Relaxed structures: I41/amd TaBO4(100) on Cmcm BaPdS2(110)

1 cell of TaBO4(100) on 1 of BaPdS2(110), with [001] along [001]; the film is strained by +2.2% and +1.9% in the plane and −0.7% along its normal. The learned potential PET-MAD placed the film on the substrate, for up to three pairs of terminations. DFT then relaxed up to 6 Å on each side of the interface, with the rest of the substrate held and the rest of the film rigid, and the same atoms of each slab alone.

The interface (12 B, 8 Ba, 48 O, 8 Pd, 16 S and 12 Ta atoms), relaxed in r2SCAN+rVV10:
104
Lattice="5.6048 0 0 0 6.3187 0 0 0 56" pbc="T T F"
S 4.204 4.353 7.517
Ba 4.206 1.13 7.727
S 1.404 6.271 8.548
Pd 0.011 4.503 9.393
Pd 2.798 4.508 9.397
S 4.206 2.796 10.265
S 1.402 4.587 11.345
Ba 1.404 1.384 11.449
S 4.204 0.945 13.243
Ba 4.204 4.122 13.153
S 1.401 2.681 14.346
Pd 0 0.95 15.153
Pd 2.802 0.95 15.153
S 4.204 5.538 15.959
S 1.401 0.955 17.062
Ba 1.401 4.097 17.152
Ba 4.204 0.487 18.873
S 4.204 3.629 18.964
S 1.401 5.365 20.066
Pd 0 3.634 20.873
Pd 2.802 3.634 20.873
S 4.204 1.904 21.68
S 1.401 3.639 22.782
Ba 1.401 0.463 22.872
Ba 4.212 3.14 24.646
S 4.226 6.248 24.617
S 1.416 1.752 25.767
Pd 0.012 0.018 26.585
Pd 2.836 0.031 26.58
S 4.218 4.628 27.556
S 1.434 0.15 28.384
Ba 1.398 3.379 28.5
O 1.696 1.841 30.927
O 0.922 4.858 30.93
O 5.191 0.662 31.842
B 0.617 1.776 31.886
O 5.163 2.854 31.855
O 3.048 3.84 31.868
B 1.995 4.923 31.894
O 3.021 6.039 31.855
Ta 3.338 1.76 32.04
Ta 4.88 4.935 32.019
O 1.535 1.759 33.124
O 1.065 4.94 33.124
O 3.798 1.766 33.968
O 4.416 4.934 33.964
O 0.179 0.648 35.09
Ta 1.989 1.77 35.084
B 4.822 1.77 35.093
O 0.179 2.894 35.083
O 2.426 3.806 35.078
Ta 0.613 4.931 35.081
B 3.391 4.931 35.085
O 2.426 6.054 35.084
O 3.819 1.771 36.178
O 4.389 4.931 36.178
O 1.587 1.772 37.055
O 1.017 4.929 37.056
O 5.214 0.655 38.156
B 0.587 1.771 38.157
Ta 3.406 1.771 38.157
O 5.213 2.886 38.158
O 2.995 3.814 38.158
B 2.017 4.931 38.157
Ta 4.802 4.93 38.157
O 2.996 6.047 38.157
O 1.587 1.772 39.259
O 1.017 4.93 39.259
O 3.819 1.77 40.137
O 4.389 4.931 40.137
O 0.192 0.655 41.239
Ta 2 1.771 41.239
B 4.819 1.771 41.239
O 0.193 2.887 41.239
O 2.411 3.815 41.238
Ta 0.604 4.93 41.239
B 3.389 4.93 41.239
O 2.41 6.046 41.239
O 3.819 1.771 42.341
O 4.389 4.931 42.341
O 1.587 1.772 43.218
O 1.017 4.929 43.218
O 5.229 0.648 44.309
B 0.59 1.771 44.315
Ta 3.416 1.771 44.318
O 5.229 2.893 44.31
O 2.98 3.808 44.31
B 2.014 4.93 44.315
Ta 4.794 4.931 44.317
O 2.98 6.053 44.31
O 1.606 1.772 45.43
O 0.999 4.929 45.429
O 3.869 1.769 46.264
O 4.343 4.929 46.265
Ta 2.107 1.771 47.371
Ta 0.5 4.929 47.37
O 0.229 0.67 47.547
B 4.806 1.769 47.538
O 0.228 2.87 47.548
O 2.379 3.829 47.545
B 3.407 4.929 47.538
O 2.377 6.029 47.546
O 3.711 1.77 48.473
O 4.5 4.93 48.474

The strained slab of I41/amd TaBO4(100) alone (12 B, 48 O and 12 Ta atoms), relaxed in r2SCAN+rVV10:
72
Lattice="5.6048 0 0 0 6.3187 0 0 0 30.72" pbc="T T F"
O 1.714 1.776 6.596
O 0.913 4.935 6.596
O 5.184 0.68 7.514
B 0.617 1.776 7.53
O 5.184 2.871 7.514
O 3.048 3.839 7.514
B 2.01 4.935 7.53
O 3.048 6.031 7.514
Ta 3.325 1.776 7.687
Ta 4.907 4.935 7.687
O 1.545 1.776 8.792
O 1.081 4.935 8.792
O 3.803 1.776 9.628
O 4.429 4.936 9.628
O 0.189 0.653 10.746
Ta 2.002 1.776 10.742
B 4.828 1.776 10.747
O 0.189 2.9 10.746
O 2.437 3.812 10.746
Ta 0.624 4.936 10.742
B 3.403 4.936 10.747
O 2.437 6.059 10.746
O 3.83 1.776 11.839
O 4.4 4.936 11.84
O 1.598 1.777 12.717
O 1.028 4.935 12.717
O 5.225 0.66 13.818
B 0.598 1.776 13.819
Ta 3.417 1.776 13.819
O 5.224 2.891 13.82
O 3.006 3.819 13.819
B 2.028 4.936 13.819
Ta 4.813 4.935 13.819
O 3.007 6.052 13.819
O 1.598 1.777 14.921
O 1.028 4.935 14.921
O 3.83 1.775 15.798
O 4.4 4.936 15.798
O 0.203 0.66 16.901
Ta 2.011 1.776 16.9
B 4.83 1.776 16.9
O 0.204 2.893 16.9
O 2.422 3.82 16.899
Ta 0.615 4.936 16.901
B 3.4 4.935 16.9
O 2.421 6.051 16.901
O 3.83 1.776 18.002
O 4.4 4.936 18.002
O 1.598 1.777 18.88
O 1.028 4.935 18.88
O 5.24 0.654 19.971
B 0.601 1.776 19.977
Ta 3.427 1.776 19.979
O 5.239 2.898 19.972
O 2.991 3.813 19.971
B 2.026 4.935 19.977
Ta 4.805 4.936 19.979
O 2.991 6.058 19.971
O 1.617 1.777 21.092
O 1.01 4.934 21.09
O 3.88 1.774 21.925
O 4.354 4.935 21.927
Ta 2.118 1.776 23.032
Ta 0.511 4.934 23.032
O 0.24 0.675 23.209
B 4.817 1.774 23.2
O 0.239 2.875 23.21
O 2.39 3.834 23.207
B 3.418 4.934 23.199
O 2.388 6.034 23.207
O 3.722 1.775 24.134
O 4.511 4.935 24.136
